Relaxed surfaces of Co4B4La7Zn4NaLi (I4mm)

Miller indices refer to the conventional cell with roughly a = 3.6 Å, c = 68.0 Å. A slab's termination, or an adsorbate's site, needn't be the most stable one. Unless it was free, the lattice is the bulk crystal's, which may come from another functional.

A (118) slab (20 B, 20 Co, 35 La, 5 Li, 5 Na and 20 Zn atoms), relaxed in r2SCAN+rVV10 with the first 48 atoms held:
105
Lattice="5.0657 0 0 2.5328 35.4434 0 0 0 29.5674" pbc="T T F"
Na 2.533 7.768 12.039
La 5.066 16.985 12.145
La 5.066 26.327 12.288
La 2.533 0.225 12.432
B 2.533 18.523 12.604
Li 5.066 9.898 12.674
Zn 2.533 28.191 12.845
Co 3.799 32.945 12.941
Co 6.332 32.945 12.941
Zn 5.066 2.294 13.049
B 5.066 20.176 13.097
La 2.533 12.405 13.422
La 5.066 30.208 13.446
La 2.533 4.063 13.577
La 2.533 21.719 13.557
B 2.533 31.755 13.908
Zn 5.066 14.203 13.958
Co 3.799 18.985 14.063
Co 6.332 18.985 14.063
Zn 5.066 23.739 14.16
B 5.066 33.408 14.401
Na 5.066 7.044 14.466
La 2.533 16.261 14.572
La 2.533 25.603 14.716
La 2.533 34.944 14.859
B 5.066 17.799 15.031
Li 2.533 9.174 15.101
Zn 5.066 27.467 15.272
Co 3.799 32.221 15.368
Co 6.332 32.221 15.368
Zn 2.533 1.57 15.476
B 2.533 19.452 15.524
La 5.066 11.681 15.849
La 2.533 29.484 15.874
La 5.066 3.339 16.004
La 5.066 20.995 15.984
B 5.066 31.031 16.335
Zn 2.533 13.479 16.386
Co 3.799 18.261 16.49
Co 6.332 18.261 16.49
Zn 2.533 23.015 16.587
B 2.533 32.684 16.828
Na 2.533 6.32 16.893
La 5.066 15.537 16.999
La 5.066 24.879 17.143
La 5.066 34.22 17.286
Li 5.066 8.45 17.529
B 2.533 17.075 17.458
Li 5.066 11.077 8.378
La 2.533 22.968 8.422
B 5.066 21.739 8.499
La 2.533 14.091 8.616
La 2.533 18.146 9.237
Zn 5.066 15.723 9.289
Co 3.858 20.546 9.32
Co 6.274 20.546 9.32
Zn 5.066 25.052 9.45
La 5.066 0.722 9.65
B 5.066 34.919 9.746
La 2.533 27.126 9.865
B 5.066 19.284 10.22
Li 2.533 10.762 10.255
Zn 5.066 28.962 10.581
La 2.533 31.323 10.586
Co 3.853 33.757 10.594
Co 6.279 33.757 10.594
Zn 2.533 2.792 10.715
B 2.533 20.95 10.701
La 5.066 4.491 11.026
La 5.066 13.166 11.066
La 5.066 22.472 11.199
Zn 2.533 15.05 11.413
Zn 2.533 24.497 11.402
B 5.066 32.494 11.504
Co 3.795 19.702 11.663
Co 6.336 19.702 11.663
B 2.533 34.172 11.984
Co 3.793 31.498 17.767
Co 6.338 31.498 17.767
B 5.066 18.709 17.93
Zn 5.066 0.765 17.998
Zn 2.533 26.699 18.027
La 5.066 28.728 18.226
La 2.533 11.194 18.341
La 2.533 2.602 18.416
Zn 5.066 12.955 18.71
B 2.533 30.241 18.722
Co 3.856 17.447 18.844
Co 6.275 17.447 18.844
Zn 5.066 22.24 18.849
La 2.533 19.879 18.851
B 5.066 31.897 19.207
Na 5.066 5.38 19.54
La 2.533 24.067 19.566
B 5.066 16.272 19.685
La 2.533 15.034 19.773
Zn 5.066 26.146 19.981
Co 3.858 30.635 20.109
Co 6.273 30.635 20.109
Zn 5.066 35.383 20.141
La 2.533 32.997 20.243
La 5.066 1.398 20.873
B 5.066 29.44 20.932
La 2.533 28.21 21.004
Na 2.533 4.252 21.949

A (114) slab (20 B, 20 Co, 35 La, 5 Li, 5 Na and 20 Zn atoms), relaxed in r2SCAN+rVV10 with the first 40 atoms held:
105
Lattice="5.0657 0 0 2.5328 34.3403 0 0 0 28.491" pbc="T T F"
Li 2.533 10.59 11.939
Co 3.799 19.782 12.03
Co 6.332 19.782 12.03
Zn 2.533 28.35 12.027
La 5.066 13.177 12.325
La 5.066 30.432 12.338
Zn 2.533 15.033 12.602
B 2.533 32.028 12.576
B 5.066 33.734 12.83
La 5.066 17.157 12.919
La 5.066 0.979 13.067
B 2.533 18.745 13.156
Zn 2.533 3.115 13.385
B 5.066 20.45 13.41
La 2.533 22.043 13.648
La 5.066 4.941 13.658
Zn 5.066 24.127 13.958
Co 3.799 32.696 13.956
Co 6.332 32.696 13.956
Na 2.533 8.017 14.116
La 2.533 26.051 14.245
Li 5.066 10.216 14.444
Co 3.799 19.408 14.535
Co 6.332 19.408 14.535
Zn 5.066 27.976 14.532
La 2.533 12.804 14.83
La 2.533 30.058 14.843
Zn 5.066 14.66 15.107
B 5.066 31.654 15.081
B 2.533 33.36 15.335
La 2.533 16.783 15.424
La 2.533 0.606 15.572
B 5.066 18.371 15.661
Zn 5.066 2.741 15.89
B 2.533 20.076 15.915
La 2.533 4.567 16.163
La 5.066 21.67 16.153
Zn 2.533 23.754 16.464
Co 3.799 32.322 16.461
Co 6.332 32.322 16.461
La 5.066 1.448 7.762
B 2.533 0.234 8.053
La 2.533 22.562 8.369
Zn 2.533 3.672 8.535
La 5.066 5.399 8.532
B 5.066 21.351 8.615
Na 2.533 8.703 8.949
Co 3.853 33.54 9.047
Co 6.279 33.54 9.047
Zn 5.066 24.776 9.132
La 2.533 26.874 9.252
La 2.533 31.131 9.358
Co 3.857 20.288 9.597
Co 6.275 20.288 9.597
Li 5.066 11.016 9.659
Zn 5.066 28.767 9.71
La 2.533 13.811 9.881
La 2.533 17.902 9.859
B 5.066 32.41 10.114
Zn 5.066 15.524 10.254
B 2.533 34.158 10.356
La 2.533 1.387 10.605
Zn 5.066 3.436 10.714
B 5.066 19.161 10.667
B 2.533 20.883 10.912
Zn 2.533 24.475 11.11
La 2.533 5.324 11.227
La 5.066 22.449 11.192
Na 5.066 8.296 11.503
Co 3.798 33.055 11.478
Co 6.333 33.055 11.478
La 5.066 26.394 11.805
Na 5.066 7.532 16.734
La 5.066 25.709 16.687
Co 3.797 19.046 17.013
Co 6.334 19.046 17.013
Li 2.533 9.859 17.184
La 5.066 12.455 17.267
La 5.066 29.654 17.297
Zn 2.533 27.623 17.38
B 2.533 31.217 17.575
Zn 2.533 14.351 17.805
B 5.066 32.929 17.825
La 5.066 16.381 17.881
B 2.533 17.946 18.139
Zn 2.533 2.195 18.241
B 5.066 19.684 18.377
La 5.066 3.8 18.666
La 2.533 34.173 18.671
Zn 5.066 23.334 18.781
Co 3.857 31.804 18.896
Co 6.274 31.804 18.896
La 2.533 20.965 19.136
La 2.533 25.223 19.24
Na 2.533 7.101 19.337
Li 5.066 9.597 19.283
Co 3.854 18.559 19.449
Co 6.277 18.559 19.449
Zn 5.066 27.325 19.359
La 2.533 12.306 19.935
B 5.066 30.74 19.879
Zn 5.066 14.094 19.959
La 2.533 29.529 20.123
B 5.066 17.516 20.44
La 2.533 16.309 20.722

A (116) slab (20 B, 20 Co, 35 La, 5 Li, 5 Na and 20 Zn atoms), relaxed in r2SCAN+rVV10 with the first 46 atoms held:
105
Lattice="5.0657 0 0 0 34.8042 0 0 0 29.6055" pbc="T T F"
Li 2.533 8.79 12.192
La 0 20.644 12.249
B 2.533 32.362 12.275
La 0 33.927 12.625
Zn 2.533 22.7 12.709
La 0 11.343 12.763
Co 1.266 17.951 12.944
Co 3.799 17.951 12.944
Zn 2.533 1.23 13.097
La 0 24.598 13.134
Zn 2.533 13.174 13.173
Co 1.266 31.246 13.323
Co 3.799 31.246 13.323
La 0 3.031 13.5
La 0 15.269 13.642
Zn 2.533 26.497 13.558
B 2.533 16.836 13.992
La 0 28.551 14.018
Na 2.533 6.067 14.179
B 0 18.519 14.369
B 2.533 30.126 14.37
Li 0 8.237 14.664
La 2.533 20.091 14.721
B 0 31.809 14.747
La 2.533 33.374 15.097
La 2.533 10.79 15.235
Zn 0 22.147 15.181
Co 1.266 17.398 15.416
Co 3.799 17.398 15.416
Zn 0 0.677 15.568
Zn 0 12.621 15.645
La 2.533 24.045 15.605
Co 1.266 30.693 15.795
Co 3.799 30.693 15.795
La 2.533 2.478 15.971
Zn 0 25.944 16.03
La 2.533 14.716 16.114
B 0 16.283 16.464
La 2.533 27.998 16.49
Na 0 5.514 16.65
B 2.533 17.966 16.841
B 0 29.573 16.842
Li 2.533 7.684 17.136
La 0 19.538 17.192
B 2.533 31.256 17.219
La 0 32.821 17.569
Na 2.533 9.098 7.825
La 0 12.531 7.881
Zn 2.533 14.299 8.412
La 0 16.587 8.624
B 2.533 17.673 9.314
La 2.533 20.996 9.648
B 0 19.674 9.712
La 2.533 34.208 9.795
Li 0 9.443 9.872
B 0 32.989 9.999
La 2.533 11.887 10.331
Zn 0 23.182 10.377
Co 1.269 18.476 10.479
Co 3.797 18.476 10.479
Zn 0 13.813 10.568
Zn 0 1.541 10.712
La 2.533 25.188 10.719
La 2.533 3.248 10.909
Co 1.21 31.882 10.92
Co 3.855 31.882 10.92
La 2.533 29.44 11.109
La 2.533 15.733 11.244
Zn 0 27.078 11.252
Na 0 6.513 11.528
B 0 17.314 11.512
B 2.533 19.128 11.91
B 0 30.691 11.92
La 0 10.475 17.732
Co 1.265 16.85 17.854
Co 3.801 16.85 17.854
Zn 2.533 12.235 17.971
Zn 2.533 21.47 18.046
La 0 23.505 18.024
Zn 2.533 0.05 18.12
Co 1.272 30.14 18.237
Co 3.794 30.14 18.237
La 0 1.947 18.38
B 2.533 15.754 18.889
Zn 2.533 25.34 18.893
La 0 27.406 18.902
La 0 14.292 19.168
Li 0 7.203 19.335
B 0 17.4 19.258
B 2.533 28.958 19.279
Na 2.533 4.761 19.365
B 0 30.639 19.646
Zn 0 21.067 19.955
La 2.533 18.649 20.074
Co 1.271 16.318 20.246
Co 3.795 16.318 20.246
Zn 0 34.252 20.3
Co 1.208 29.446 20.634
Co 3.858 29.446 20.634
La 2.533 31.835 20.574
La 2.533 22.921 20.713
Zn 0 24.982 20.824
La 2.533 0.934 20.899
B 0 28.318 21.544
La 2.533 27.116 21.744

A (1 1 10) slab (20 B, 20 Co, 35 La, 5 Li, 5 Na and 20 Zn atoms), relaxed in r2SCAN+rVV10 with the first 37 atoms held:
105
Lattice="5.0657 0 0 0 36.2488 0 0 0 27.3072" pbc="T T F"
Zn 2.533 33.536 11.517
La 2.533 12.006 11.599
Li 2.533 4.9 11.653
Zn 0 19.495 11.688
B 2.533 27.51 11.973
B 0 13.51 12.16
La 0 35.266 12.162
La 2.533 21.317 12.368
La 0 7.351 12.566
B 0 29.126 12.576
B 2.533 15.126 12.762
Zn 0 23.14 13.047
La 2.533 30.628 13.136
Na 2.533 1.932 13.249
Zn 2.533 9.109 13.222
La 0 16.635 13.325
Co 1.266 27.877 13.462
Co 3.799 27.877 13.462
Co 1.266 13.873 13.647
Co 3.799 13.873 13.647
La 2.533 25.113 13.783
Zn 0 32.652 13.891
Li 0 4.015 14.026
La 0 11.121 13.972
Zn 2.533 18.61 14.061
B 0 26.625 14.347
B 2.533 12.625 14.533
La 2.533 34.381 14.535
La 0 20.432 14.741
La 2.533 6.466 14.94
B 2.533 28.241 14.949
B 0 14.241 15.135
Zn 2.533 22.256 15.421
La 0 29.743 15.509
Na 0 1.047 15.622
Zn 0 8.225 15.595
La 2.533 15.75 15.698
La 0 9.407 7.931
B 0 31.021 8.12
La 2.533 32.236 8.085
Na 2.533 4.204 8.218
B 2.533 17.015 8.288
La 0 18.215 8.268
Zn 2.533 10.894 8.7
Zn 0 25.034 8.697
La 2.533 27.326 8.667
La 0 13.35 8.781
Co 1.209 29.772 8.842
Co 3.857 29.772 8.842
Co 1.325 15.766 9.025
Co 3.74 15.766 9.025
Zn 0 34.169 9.219
Li 0 5.889 9.412
Zn 2.533 20.184 9.4
B 0 28.42 9.623
La 2.533 35.884 9.64
B 2.533 14.44 9.832
La 0 22.126 9.916
Zn 2.533 24.181 10.105
B 2.533 30.051 10.247
La 2.533 8.171 10.274
B 0 16.043 10.431
Na 0 2.757 10.662
Zn 0 10.099 10.766
La 0 31.543 10.85
La 2.533 17.554 11.027
Co 1.268 28.746 11.11
Co 3.798 28.746 11.11
Co 1.264 14.747 11.3
Co 3.802 14.747 11.3
La 0 26.019 11.41
Co 1.271 26.992 15.806
Co 3.795 26.992 15.806
Co 1.265 13.008 15.997
Co 3.801 13.008 15.997
La 0 24.168 16.109
La 2.533 10.213 16.269
Zn 2.533 31.674 16.338
Li 2.533 3.193 16.595
Zn 0 17.63 16.584
B 2.533 25.692 16.669
B 0 11.707 16.864
La 0 33.522 16.854
La 2.533 19.695 17.1
B 0 27.277 17.274
La 0 5.826 17.384
B 2.533 13.323 17.47
Zn 2.533 7.583 17.878
Zn 0 21.485 17.921
Co 1.206 25.95 18.079
Co 3.859 25.95 18.079
Na 2.533 36.181 18.225
Co 1.322 11.994 18.27
Co 3.744 11.994 18.27
La 2.533 28.334 18.358
Zn 0 30.779 18.411
La 0 14.448 18.474
Li 0 2.359 18.603
Zn 2.533 16.899 18.602
B 0 24.699 18.829
La 2.533 23.492 18.894
La 0 9.53 19.029
B 2.533 10.75 19
La 2.533 32.165 19.209
La 0 18.524 19.383

A (114) slab (20 B, 20 Co, 35 La, 5 Li, 5 Na and 20 Zn atoms), relaxed in r2SCAN+rVV10 with the first 38 atoms held:
105
Lattice="5.0657 0 0 2.5328 34.3403 0 0 0 27.8674" pbc="T T F"
B 2.533 33.36 11.705
La 2.533 16.783 11.793
La 2.533 0.606 11.941
B 5.066 18.371 12.03
Zn 5.066 2.741 12.26
B 2.533 20.076 12.284
La 2.533 4.567 12.532
La 5.066 21.67 12.522
Zn 2.533 23.754 12.833
Co 3.799 32.322 12.83
Co 6.332 32.322 12.83
Na 5.066 7.644 12.991
La 5.066 25.678 13.12
Li 2.533 9.843 13.319
Co 3.799 19.035 13.409
Co 6.332 19.035 13.409
Zn 2.533 27.602 13.407
La 5.066 12.43 13.705
La 5.066 29.684 13.717
Zn 2.533 14.286 13.982
B 2.533 31.281 13.955
B 5.066 32.986 14.21
La 5.066 16.409 14.298
La 5.066 0.232 14.446
B 2.533 17.997 14.535
Zn 2.533 2.368 14.765
B 5.066 19.703 14.789
La 5.066 4.193 15.037
La 2.533 21.296 15.027
Zn 5.066 23.38 15.338
Co 3.799 31.948 15.335
Co 6.332 31.948 15.335
Na 2.533 7.27 15.496
La 2.533 25.304 15.625
Li 5.066 9.469 15.824
Co 3.799 18.661 15.914
Co 6.332 18.661 15.914
Zn 5.066 27.229 15.912
Na 5.066 8.557 7.735
La 5.066 26.643 7.859
Co 3.803 33.029 7.935
Co 6.328 33.029 7.935
Zn 2.533 24.804 8.066
La 5.066 30.729 8.273
Co 3.8 19.768 8.512
Co 6.331 19.768 8.512
Zn 2.533 28.282 8.589
Li 2.533 10.667 8.655
La 5.066 13.387 8.727
La 5.066 0.785 8.849
La 5.066 17.48 8.809
B 2.533 32.039 9.012
Zn 2.533 15.058 9.213
B 5.066 33.674 9.251
La 2.533 21.91 9.524
B 2.533 18.776 9.575
B 5.066 20.427 9.824
Zn 5.066 24.256 9.832
Zn 2.533 2.934 9.888
La 5.066 4.621 9.928
Na 2.533 7.833 10.35
Co 3.797 32.673 10.367
Co 6.334 32.673 10.367
Zn 5.066 27.999 10.543
Li 5.066 10.221 10.65
La 2.533 25.913 10.689
Co 3.801 19.405 10.938
Co 6.33 19.405 10.938
La 2.533 30.003 11.206
Zn 5.066 14.727 11.347
La 2.533 12.77 11.358
B 5.066 31.627 11.461
La 2.533 12.027 16.139
La 2.533 29.249 16.094
B 5.066 30.821 16.418
Zn 5.066 13.901 16.631
La 2.533 15.962 16.709
B 2.533 32.679 16.717
La 5.066 34.283 16.906
B 5.066 17.549 17.008
B 2.533 19.411 17.281
Zn 5.066 1.952 17.387
La 5.066 20.988 17.44
La 2.533 3.937 17.45
Zn 2.533 23.035 17.835
Co 3.795 31.548 17.798
Co 6.336 31.548 17.798
Li 2.533 9.189 18.08
La 5.066 25.006 18.169
Na 5.066 6.881 18.261
Zn 2.533 26.969 18.28
Co 3.803 18.295 18.381
Co 6.328 18.295 18.381
B 2.533 30.37 18.601
La 5.066 11.826 18.742
Zn 2.533 13.634 18.823
La 5.066 29.107 18.814
B 5.066 32.385 18.926
B 2.533 17.135 19.186
La 5.066 15.874 19.444
Zn 2.533 1.598 19.525
B 5.066 19.171 19.536
La 2.533 33.532 19.556
La 2.533 20.243 20.022
La 5.066 3.144 20.05

A (110) slab (20 B, 20 Co, 35 La, 5 Li, 5 Na and 20 Zn atoms), relaxed in r2SCAN+rVV10 with the first 25 atoms held:
105
Lattice="5.0657 0 0 -2.5328 33.9646 0 0 0 28.3042" pbc="T T F"
Co 1.266 0.037 12.886
Co 3.799 0.037 12.886
Co -1.266 20.945 12.886
Co 1.266 20.945 12.886
B 2.533 0.898 14.152
La 0 2.501 14.152
Zn 2.533 4.66 14.152
La 0 6.506 14.152
Na 2.533 9.617 14.152
Li 0 11.84 14.152
La 2.533 14.456 14.152
Zn 0 16.333 14.152
La 2.533 18.48 14.152
B 0 20.085 14.152
B 2.533 21.81 14.152
La 0 23.421 14.152
Zn 2.533 25.528 14.152
La 0 27.473 14.152
Zn 2.533 29.419 14.152
La 0 31.524 14.152
B 2.533 33.138 14.152
Co 1.266 0.037 15.419
Co 3.799 0.037 15.419
Co -1.266 20.945 15.419
Co 1.266 20.945 15.419
Co -1.274 20.992 7.961
Co 1.276 33.937 7.959
La 0.08 2.002 8.44
La 2.458 18.957 8.47
La 0.064 23.072 8.627
La -0.068 31.861 8.629
Na 2.542 9.481 8.859
La -0.002 27.47 8.879
La 0.04 6.125 8.976
La 2.496 14.776 8.999
B 2.521 0.743 9.134
B 0.013 20.222 9.138
Zn 2.583 4.496 9.211
Li -0.014 11.984 9.24
Zn -0.046 16.465 9.218
B 2.517 21.753 9.161
Zn 2.545 25.536 9.245
Zn 2.518 29.402 9.245
B 2.549 33.182 9.165
Co 1.264 0.015 10.398
Co 3.805 0.01 10.422
Co -1.271 20.965 10.423
Co 1.269 20.962 10.398
Zn -0.005 25.507 11.184
Zn 0.003 29.432 11.187
Li 2.524 11.909 11.37
La 2.527 2.522 11.539
Zn 0.001 4.616 11.497
Na 0.001 9.522 11.48
Zn 2.532 16.395 11.463
La 0.007 18.461 11.543
B 0.002 0.916 11.645
B 2.531 20.06 11.645
B 0.002 21.856 11.646
La 2.527 23.467 11.614
La 2.539 31.474 11.616
B -0.002 33.089 11.648
La 2.542 6.498 11.673
La -0.009 14.496 11.696
La 2.531 27.47 11.674
La 2.542 6.498 16.631
La -0.009 14.496 16.609
La 2.531 27.47 16.63
B 0.002 0.916 16.659
B 2.531 20.06 16.659
B 0.002 21.856 16.658
La 2.527 23.467 16.691
La 2.539 31.474 16.689
B -0.002 33.089 16.657
La 2.527 2.522 16.765
Zn 0.001 4.616 16.808
Na 0.001 9.522 16.824
Zn 2.532 16.395 16.842
La 0.007 18.461 16.761
Li 2.524 11.909 16.934
Zn -0.005 25.507 17.12
Zn 0.003 29.432 17.117
Co 1.264 0.015 17.906
Co 3.805 0.01 17.882
Co -1.271 20.965 17.881
Co 1.269 20.962 17.906
Zn 2.583 4.496 19.093
Li -0.014 11.984 19.065
Zn -0.046 16.465 19.086
B 2.517 21.753 19.143
Zn 2.545 25.536 19.059
Zn 2.518 29.402 19.059
B 2.549 33.182 19.14
B 2.521 0.743 19.17
B 0.013 20.222 19.167
La 0.04 6.125 19.328
La 2.496 14.776 19.305
Na 2.542 9.481 19.445
La -0.002 27.47 19.425
La 0.064 23.072 19.677
La -0.068 31.861 19.675
La 2.458 18.957 19.834
La 0.08 2.002 19.864
Co -1.274 20.992 20.343
Co 1.276 33.937 20.345

A (109) slab (16 B, 16 Co, 28 La, 4 Li, 4 Na and 16 Zn atoms), relaxed in r2SCAN+rVV10 with the first 38 atoms held:
84
Lattice="3.582 0 0 -1.791 37.5954 0 0 0 30.1994" pbc="T T F"
Co 0 7.404 12.301
La 1.791 24.497 12.483
B 1.791 8.185 12.671
Zn 1.791 16.595 12.698
La 1.791 0.006 12.755
Co 1.791 21.503 13.045
Li 1.791 34.47 13.251
B 0 22.281 13.414
La 0 14.069 13.481
B 0 5.859 13.55
Co 1.791 6.636 13.919
Na 0 31.694 13.916
La 1.791 28.116 14.2
Zn 1.791 11.544 14.265
B 1.791 19.955 14.292
La 1.791 3.641 14.48
Co 0 20.735 14.663
La 0 8.873 14.98
Zn 0 25.68 15.027
Zn 0 0.934 15.177
La 0 17.729 15.218
Co 0 5.868 15.537
La 1.791 22.962 15.719
B 1.791 6.649 15.907
Zn 1.791 15.059 15.934
La 0 36.066 15.991
Co 1.791 19.968 16.281
Li 1.791 32.935 16.487
B 0 20.745 16.65
La 0 12.534 16.717
B 0 4.324 16.786
Co 1.791 5.1 17.155
Na 0 30.158 17.152
La 1.791 26.58 17.436
Zn 1.791 10.008 17.501
B 1.791 18.419 17.528
La 1.791 2.105 17.716
Co 0 19.2 17.899
B 1.791 23.284 7.909
Co 0 23.718 8.332
Zn 0 4.085 8.587
La 0 20.948 8.718
La 1.791 25.831 9.033
Zn 1.791 18.306 9.556
La 1.791 1.822 9.679
Co 1.791 23.064 9.9
Li 1.791 36.084 10.109
La 0 15.756 10.221
B 0 7.685 10.345
B 0 23.831 10.266
Na 0 33.107 10.655
Co 1.791 8.127 10.765
B 1.791 21.448 11.042
La 1.791 5.309 11.085
Zn 1.791 13.2 11.08
La 1.791 29.49 11.215
Co 0 22.246 11.449
La 0 10.332 11.504
Zn 0 27.097 11.589
Zn 0 2.588 11.984
La 0 19.277 12.012
La 0 7.326 18.188
Zn 0 24.029 18.213
Zn 1.791 37.121 18.609
La 0 16.27 18.696
Co 0 4.359 18.751
La 0 34.71 18.998
Zn 1.791 13.403 19.119
La 1.791 21.292 19.113
B 1.791 5.157 19.156
Co 1.791 18.474 19.434
Li 1.791 31.565 19.561
B 0 2.775 19.934
B 0 18.916 19.854
La 0 10.846 19.977
Co 1.791 3.542 20.299
Na 0 28.461 20.416
La 1.791 24.751 20.527
Zn 1.791 8.298 20.646
La 1.791 0.778 21.174
La 0 5.655 21.484
Zn 0 22.5 21.624
Co 0 2.886 21.867
B 1.791 3.325 22.292

A (103) slab (12 B, 12 Co, 21 La, 3 Li, 3 Na and 12 Zn atoms), relaxed in r2SCAN+rVV10 with the first 25 atoms held:
63
Lattice="3.582 0 0 -1.791 34.3869 0 0 0 27.2316" pbc="T T F"
B 1.791 0.047 11.417
Zn 1.791 24.934 11.728
Zn 1.791 3.764 12.005
Zn 0 15.573 12.06
Zn 1.791 28.778 12.336
B 0 19.279 12.646
Na 1.791 8.659 12.78
Co 1.791 20.128 12.781
B 1.791 32.451 12.917
Co 0 33.304 13.052
La 0 22.573 13.167
La 0 1.351 13.437
La 1.791 13.439 13.536
La 0 26.576 13.801
La 0 5.307 14.062
La 1.791 17.413 14.164
La 0 30.577 14.433
Co 0 19.848 14.55
B 1.791 20.702 14.685
Co 1.791 33.024 14.821
Li 0 10.576 14.896
B 0 33.874 14.955
Zn 1.791 24.375 15.266
Zn 1.791 3.204 15.543
Zn 0 15.013 15.598
Li 0 13.193 7.227
Zn 0 15.82 8.337
Na 1.791 9.767 8.988
B 0 20.042 9.188
Co 1.791 20.698 9.394
B 1.791 33.246 9.36
La 0 22.949 9.575
Co 0 33.806 9.614
La 0 1.7 9.82
La 1.791 14.06 10.057
La 1.791 18.011 10.417
La 0 27.106 10.464
La 0 5.898 10.821
La 0 31.217 10.821
Co 0 20.491 11.086
B 1.791 21.363 11.217
Co 1.791 33.62 11.316
Li 0 11.122 11.422
Zn 1.791 28.429 16.021
B 0 18.622 16.112
Co 1.791 19.491 16.249
B 1.791 31.796 16.395
Co 0 32.644 16.522
Na 1.791 8.142 16.573
La 1.791 12.911 16.799
La 0 22.005 16.91
La 0 0.706 17.139
La 0 26.111 17.277
La 0 4.457 17.61
La 1.791 17.024 17.73
Co 0 19.296 17.934
B 1.791 19.936 18.14
La 0 30.156 18.179
Co 1.791 32.451 18.208
B 0 33.056 18.438
Zn 1.791 24.333 18.988
Zn 1.791 2.501 19.224
Zn 1.791 27.246 19.479

A (1 0 11) slab (16 B, 16 Co, 28 La, 4 Li, 4 Na and 16 Zn atoms), relaxed in r2SCAN+rVV10 with the first 31 atoms held:
84
Lattice="3.582 0 0 -1.791 39.2647 0 0 0 27.887" pbc="T T F"
Co 1.791 12.726 11.808
La 1.791 30.645 11.849
La 0 20.17 11.984
La 1.791 9.695 12.12
Co 1.791 27.615 12.162
Zn 0 6.939 12.592
Zn 1.791 17.589 12.558
B 0 28.359 12.594
La 0 14.867 13.05
La 1.791 4.418 13.2
B 1.791 25.969 13.277
Li 0 1.256 13.436
Co 0 11.827 13.357
Co 0 26.716 13.711
B 1.791 12.575 13.791
La 1.791 34.109 13.858
Na 0 37.699 13.87
La 0 23.674 14.017
B 0 10.185 14.475
Zn 1.791 20.955 14.51
Zn 0 31.614 14.482
Co 1.791 10.929 14.906
La 1.791 28.848 14.947
La 0 18.373 15.083
La 1.791 7.898 15.218
Co 1.791 25.817 15.26
Zn 0 5.142 15.69
Zn 1.791 15.791 15.656
B 0 26.562 15.692
La 0 13.07 16.148
La 1.791 2.62 16.298
La 0 27.879 7.832
Zn 0 35.013 8.165
Zn 1.791 25.117 8.321
B 0 14.287 8.406
La 1.791 32.298 8.739
La 0 22.389 8.791
Co 1.791 14.595 8.881
La 1.791 11.812 8.958
Co 1.791 29.443 9.2
Zn 1.791 19.739 9.463
B 0 30.172 9.481
Zn 0 9.116 9.551
La 0 16.731 9.746
La 1.791 6.585 10.114
B 1.791 27.725 10.177
Co 0 13.724 10.346
Li 0 3.149 10.397
Na 1.791 0.072 10.646
Co 0 28.491 10.629
La 1.791 35.628 10.579
B 1.791 14.424 10.789
La 0 25.477 10.922
B 0 11.988 11.338
Zn 1.791 22.715 11.297
Zn 0 33.308 11.304
B 1.791 24.12 16.323
Co 0 10.072 16.437
Co 0 24.875 16.741
Li 1.791 38.862 16.8
B 1.791 10.837 16.903
Na 0 35.906 16.999
La 1.791 32.23 17.078
La 0 21.76 17.248
B 0 8.447 17.544
Zn 1.791 18.963 17.541
Zn 0 29.675 17.566
Co 1.791 9.161 17.937
La 1.791 26.982 18.068
La 0 16.407 18.23
Co 1.791 24.045 18.299
Zn 0 3.841 18.415
Zn 1.791 13.844 18.648
B 0 24.688 18.668
La 1.791 6.322 18.952
La 1.791 1.58 19.312
La 0 11.187 19.266
B 1.791 22.511 19.441
Co 0 8.454 19.471
Li 1.791 37.6 19.587
Co 0 23.109 19.716
La 1.791 30.655 19.757
B 1.791 8.855 19.928
Na 0 34.192 20.052

A (105) slab (12 B, 12 Co, 21 La, 3 Li, 3 Na and 12 Zn atoms), relaxed in r2SCAN+rVV10 with the first 29 atoms held:
63
Lattice="3.582 0 0 -1.791 35.1253 0 0 0 28.2505" pbc="T T F"
Zn 1.791 24.228 11.896
La 0 4.465 12.242
B 0 18.508 12.24
Co 1.791 32.878 12.325
La 1.791 12.609 12.537
Co 1.791 19.34 12.459
B 0 33.71 12.544
Zn 1.791 27.99 12.888
La 0 21.733 13.091
Zn 1.791 2.223 13.503
Li 0 9.623 13.602
La 1.791 16.499 13.563
B 1.791 31.586 13.836
La 0 25.652 14.124
Co 0 32.422 14.056
Co 0 18.883 14.191
B 1.791 19.719 14.412
Zn 0 13.967 14.747
La 1.791 34.804 14.685
Na 1.791 7.016 14.767
La 0 29.569 15.156
Zn 1.791 23.314 15.36
La 0 3.552 15.706
B 0 17.595 15.704
Co 1.791 31.965 15.788
Co 1.791 18.427 15.923
La 1.791 11.696 16.001
B 0 32.797 16.008
Zn 1.791 27.077 16.352
Zn 0 15.948 7.684
B 0 19.66 8.857
La 1.791 13.871 9.157
Co 1.791 20.278 9.151
La 0 22.471 9.522
La 1.791 17.517 9.932
Li 0 10.707 10.118
B 1.791 32.741 10.35
Co 0 33.272 10.673
Co 0 19.888 10.81
La 0 26.509 10.85
B 1.791 20.731 11.031
La 0 0.375 11.082
Na 1.791 7.942 11.249
Zn 0 14.984 11.304
La 0 30.566 11.625
La 0 20.805 16.763
Zn 1.791 1.167 16.945
Li 0 8.682 16.961
La 1.791 15.821 17.164
B 1.791 30.586 17.214
Co 0 31.389 17.442
Co 0 18.046 17.573
La 0 24.744 17.591
B 1.791 18.618 17.879
La 1.791 33.717 18.334
Na 1.791 5.886 18.353
La 0 28.687 18.772
La 0 2.277 19.085
Zn 1.791 22.848 19.146
Co 1.791 30.977 19.088
B 0 31.49 19.416
Zn 1.791 25.732 19.861
Zn 1.791 0.242 20.568
